Relaxed surfaces of NbO (Pm-3m)

Miller indices refer to the conventional cell with roughly a = 4.2 Å. A slab's termination, or an adsorbate's site, needn't be the most stable one. Unless it was free, the lattice is the bulk crystal's, which may come from another functional.

A (100) slab with O beyond the crystal's formula (Nb10O11), relaxed in r2SCAN:
21
Lattice="4.2175 0 0 0 4.2175 0 0 0 27.4324" pbc="T T F"
O 2.109 0 7.422
O 0 2.109 7.422
Nb 2.109 2.109 7.526
Nb 2.109 0 9.44
Nb 0 2.109 9.44
O 0 0 9.575
O 2.109 0 11.615
O 0 2.109 11.615
Nb 2.109 2.109 11.646
O 0 0 13.716
Nb 2.109 0 13.716
Nb 0 2.109 13.716
O 2.109 0 15.817
O 0 2.109 15.817
Nb 2.109 2.109 15.786
O 0 0 17.858
Nb 2.109 0 17.992
Nb 0 2.109 17.992
Nb 2.109 2.109 19.906
O 2.109 0 20.01
O 0 2.109 20.01
